Relaxed surfaces of Mg6GaGe2 (P-62m)

Miller indices refer to the conventional cell with roughly a = 7.3 Å, c = 4.0 Å. A slab's termination, or an adsorbate's site, needn't be the most stable one. Unless it was free, the lattice is the bulk crystal's, which may come from another functional.

A (11-21) slab (4 Ga, 8 Ge and 24 Mg atoms), relaxed in r2SCAN with the first 18 atoms held:
36
Lattice="8.2309 0 0 -1.1797 8.1459 0 0 0 23.6896" pbc="T T F"
Ga 1.957 2.261 9.837
Mg 0.167 0.193 9.884
Mg 5.174 5.977 10.365
Mg 4.559 2.806 10.483
Mg 2.124 4.914 10.483
Mg 7.669 3.169 10.912
Mg 2.037 8.044 10.912
Ge 6.073 0.676 11.176
Ge -0.201 6.107 11.176
Ga 3.914 4.522 12.514
Mg 2.124 2.454 12.561
Mg 0.08 0.092 13.042
Mg 6.516 5.067 13.16
Mg 4.081 7.175 13.16
Mg 5.174 2.159 13.589
Mg 1.396 5.43 13.589
Ge 2.936 0.222 13.853
Ge -0.201 2.937 13.853
Mg 5.229 6.04 7.133
Ga 6.942 8.02 7.076
Mg 2.429 0.437 7.718
Mg 0.085 2.466 7.718
Mg 3.296 3.808 7.884
Mg 5.744 0.732 8.383
Ge 6.045 3.758 8.353
Mg -0.099 5.79 8.383
Ge 2.853 6.522 8.353
Ga 5.803 6.704 15.294
Mg 4.038 4.665 15.424
Mg 7.155 1.18 15.828
Mg 2.063 2.383 15.787
Mg 0.142 7.25 15.828
Mg 7.119 4.295 16.134
Mg 3.231 7.661 16.134
Ge 4.791 2.244 16.367
Ge 1.535 5.064 16.367

A (11-21) slab (4 Ga, 8 Ge and 24 Mg atoms), relaxed in r2SCAN with the first 14 atoms held:
36
Lattice="8.2309 0 0 -1.1797 8.1459 0 0 0 25.0281" pbc="T T F"
Mg 0.167 0.193 11.222
Ga 1.957 2.261 11.176
Mg 5.174 5.977 11.703
Mg 4.559 2.806 11.821
Mg 2.124 4.914 11.821
Mg 7.669 3.169 12.25
Mg 2.037 8.044 12.25
Ge 6.073 0.676 12.514
Ge -0.201 6.107 12.514
Mg 2.124 2.454 13.899
Ga 3.914 4.522 13.853
Mg 0.08 0.092 14.38
Mg 6.516 5.067 14.498
Mg 4.081 7.175 14.498
Ga 6.883 7.958 8.408
Mg 5.092 5.835 8.547
Ge 4.46 2.645 8.887
Mg 2.338 4.076 8.855
Mg 2.47 0.574 8.957
Mg -0.161 2.396 9.01
Mg -0.053 5.904 9.647
Mg 5.674 0.453 9.725
Ge 2.731 6.535 9.76
Ge 6.232 3.995 10.066
Mg 5.213 2.135 14.771
Mg 1.406 5.563 14.9
Ge -0.328 2.801 15.131
Ge 3.055 0.454 15.452
Mg 4.209 4.604 16.633
Ga 5.927 6.738 16.7
Mg 1.782 2.533 16.965
Mg 7.138 1.219 17.225
Mg 7.512 4.458 17.334
Mg 0.266 7.368 17.284
Mg 3.352 7.417 17.451
Ge 1.826 5.18 17.715

A (20-21) slab (10 Ga, 20 Ge and 60 Mg atoms), relaxed in r2SCAN with the first 28 atoms held:
90
Lattice="10.7738 0 0 -4.7929 13.5492 0 0 0 26.6157" pbc="T T F"
Mg 7.905 1.266 11.333
Ge -0.901 3.492 11.259
Mg 5.509 8.041 11.333
Ge -3.298 10.267 11.259
Mg 2.709 6.608 12.078
Mg 0.313 13.383 12.078
Mg -0.368 5.962 12.823
Mg -2.765 12.737 12.823
Ge 7.476 6.456 12.898
Ge 5.08 13.23 12.898
Ga 5.981 2.116 13.308
Mg 8.096 3.85 13.265
Mg 5.019 4.835 13.308
Ga 3.584 8.89 13.308
Mg 5.7 10.625 13.265
Mg 2.622 11.61 13.308
Mg 3.245 2.134 13.351
Mg 0.849 8.909 13.351
Ge 2.089 4.55 13.718
Ge -0.307 11.325 13.718
Mg 0.122 2.324 13.792
Mg -2.275 9.099 13.792
Mg 8.096 0.892 14.537
Mg 5.7 7.666 14.537
Mg 5.019 0.245 15.282
Mg 2.622 7.02 15.282
Ge 2.089 0.739 15.357
Ge -0.307 7.514 15.357
Mg 7.721 4.668 7.299
Mg 4.778 3.879 7.926
Mg 2.538 10.691 7.926
Ga 0.107 0.004 8.184
Ga -2.356 7.001 8.243
Mg 5.675 6.789 8.303
Mg 8.178 0.076 8.381
Mg 2.017 1.946 8.378
Ge 2.309 4.632 8.442
Mg -0.352 8.825 8.437
Ge 0.056 11.471 8.443
Ge 6.936 2.48 8.682
Mg 9.709 2.599 8.69
Ge 4.461 9.148 8.714
Mg 7.107 9.44 8.702
Mg 5.043 0.489 8.897
Mg 2.617 7.195 8.94
Mg -0.206 5.547 9.365
Mg -2.496 12.337 9.391
Mg 5.124 11.597 10.077
Ge 4.396 5.364 10.343
Ge 2.06 12.171 10.344
Mg 7.466 4.95 10.387
Ga 2.976 1.051 10.815
Ga 0.578 7.806 10.819
Mg 2.731 9.581 10.842
Mg 0.228 0.977 10.862
Mg 5.097 2.825 10.854
Mg -2.148 7.814 10.889
Mg 1.89 3.705 11.05
Mg -0.489 10.512 11.072
Mg 8.138 5.925 15.548
Mg 5.752 12.713 15.561
Mg 0.343 4.879 15.733
Mg -2.006 11.628 15.744
Ga 8.999 3.148 15.82
Mg 6.226 3.208 15.776
Mg 3.801 9.975 15.759
Ga 6.588 9.966 15.782
Mg 3.042 3.379 16.236
Ge 5.162 5.628 16.268
Ge 2.727 12.415 16.29
Mg 0.678 10.03 16.526
Mg -2.221 8.644 17.197
Mg 0.248 1.876 17.272
Mg 7.765 1.408 17.728
Mg 5.367 8.215 17.669
Mg 2.805 0.152 17.913
Mg 0.48 7.098 17.921
Ge 2.715 8.557 17.901
Ge 5.03 1.783 17.953
Mg 9.099 4.526 18.199
Ge 7.173 6.386 18.163
Mg 6.764 11.271 18.217
Mg 0.774 12.682 18.234
Ge 4.793 13.121 18.185
Mg 3.274 5.95 18.311
Ga 1.021 4.373 18.376
Ga -1.303 10.951 18.426
Mg 5.777 4.23 18.707
Mg 3.335 10.96 18.67
Mg 3.024 2.999 19.322

A (30-32) slab (8 Ga, 16 Ge and 48 Mg atoms), relaxed in r2SCAN:
72
Lattice="7.186 0 0 0 17.3175 0 0 0 25.0616" pbc="T T F"
Mg 2.823 2.014 7.282
Ga 3.6 4.683 7.38
Ge 0.175 1.645 7.525
Mg 1.419 16.571 7.469
Mg 1.828 13.337 7.558
Mg 0.82 4.181 7.777
Mg 2.332 7.014 7.917
Mg 1.57 10.328 7.892
Ge 7.132 8.308 8.126
Mg 6.253 12.075 8.473
Mg 4.785 9.3 8.748
Mg 5.497 6.146 8.768
Ge 3.608 11.79 8.829
Ga 7.122 14.59 8.828
Mg 5.277 2.926 8.906
Ge 3.593 17.278 8.877
Mg 4.32 14.564 9.148
Mg 6.199 17.165 9.125
Mg 1.503 1.73 10.048
Mg 2.71 4.709 10.065
Ge 7.143 10.142 10.288
Ge 7.149 4.513 10.398
Ga 3.552 7.306 10.393
Mg 1.837 15.883 10.42
Mg 0.71 7.189 10.628
Mg 1.437 12.781 10.615
Mg 2.595 9.864 10.792
Mg 5.007 11.868 11.485
Mg 6.278 14.79 11.512
Mg 4.296 0.026 11.714
Ge 3.59 2.827 11.716
Ga 7.157 0.001 11.772
Mg 5.431 8.688 11.854
Ge 3.624 14.512 11.938
Mg 6.26 2.56 12.018
Mg 5.083 5.515 12.08
Mg 1.49 4.539 12.982
Mg 2.667 7.495 13.043
Ge 0.031 12.859 13.123
Mg 1.838 1.366 13.208
Ge 7.183 7.227 13.345
Mg 0.703 10.028 13.347
Ga 3.564 10.053 13.29
Mg 2.685 12.581 13.55
Mg 1.415 15.503 13.577
Mg 6.188 0.19 14.269
Mg 4.303 2.865 14.433
Mg 5.029 14.59 14.447
Mg 5.43 11.488 14.642
Ga 7.145 2.748 14.668
Ge 3.556 5.541 14.663
Ge 3.55 17.229 14.773
Mg 6.303 5.345 14.996
Mg 5.096 8.324 15.013
Mg 2.606 10.206 15.937
Mg 0.727 12.808 15.914
Mg 1.684 7.128 16.156
Ge 0 10.093 16.185
Ga 3.529 12.781 16.234
Ge 0.015 15.582 16.233
Mg 1.192 0.754 16.314
Mg 1.904 3.908 16.293
Mg 2.66 15.296 16.589
Ge 3.539 1.746 16.936
Mg 5.925 3.04 17.145
Mg 5.163 17.044 17.17
Mg 4.413 5.873 17.284
Ge 3.768 8.409 17.536
Mg 5.421 14.035 17.503
Mg 5.012 10.8 17.593
Ga 0.007 5.371 17.682
Mg 6.416 8.04 17.78

A (21-31) slab (6 Ga, 12 Ge and 36 Mg atoms), relaxed in r2SCAN with the first 23 atoms held:
54
Lattice="8.2309 0 0 0.7774 10.7457 0 0 0 26.1934" pbc="T T F"
Mg 5.174 6.587 10.839
Mg 2.037 8.725 10.854
Ge 4.893 9.544 10.916
Mg 2.124 5.587 11.219
Ga 1.957 2.857 11.254
Ge 8.03 6.915 11.592
Mg 4.559 3.546 11.744
Mg 0.167 0.865 11.815
Mg 7.669 4.003 12.069
Mg 3.216 0.836 12.884
Ge 6.073 1.655 12.945
Mg 7.131 9.443 12.869
Mg 4.081 8.444 13.248
Ga 3.914 5.713 13.284
Ge 1.756 9.771 13.622
Mg 2.124 3.722 13.844
Mg 6.516 6.402 13.773
Mg 1.396 6.86 14.098
Mg 8.31 1.554 14.898
Mg 5.174 3.693 14.913
Ge 8.03 4.512 14.975
Mg 5.261 0.555 15.277
Ga 5.871 8.57 15.313
Ga 6.813 7.988 7.093
Mg 7.014 10.737 7.357
Mg 1.187 8.46 7.564
Mg 5.219 5.814 7.667
Ge 4.923 2.248 7.988
Mg 4.468 8.668 8.382
Ge 2.748 6.561 8.686
Mg 3.073 3.9 8.842
Mg 8.118 5.997 8.927
Mg 8.275 2.59 9.151
Ga 0.938 10.669 9.153
Mg 2.821 0.862 9.501
Ge 6.135 4.091 9.544
Mg 7.236 8.763 9.807
Mg 5.758 0.985 10.305
Ge 2.931 1.952 15.646
Mg 4.073 6.568 15.814
Mg 8.443 9.272 15.775
Mg 3.337 9.798 16.055
Mg 7.109 6.471 16.84
Mg 2.251 4.443 16.964
Ge 1.576 7.18 16.983
Mg 7.221 3.455 17.415
Ga 7.084 0.747 17.485
Ge 4.93 4.898 17.83
Mg 1.44 1.398 17.874
Mg 6.04 9.571 17.9
Mg 4.501 2.007 17.984
Mg 1.201 9.369 18.593
Mg 3.751 7.359 18.651
Ge 3.703 10.156 18.903
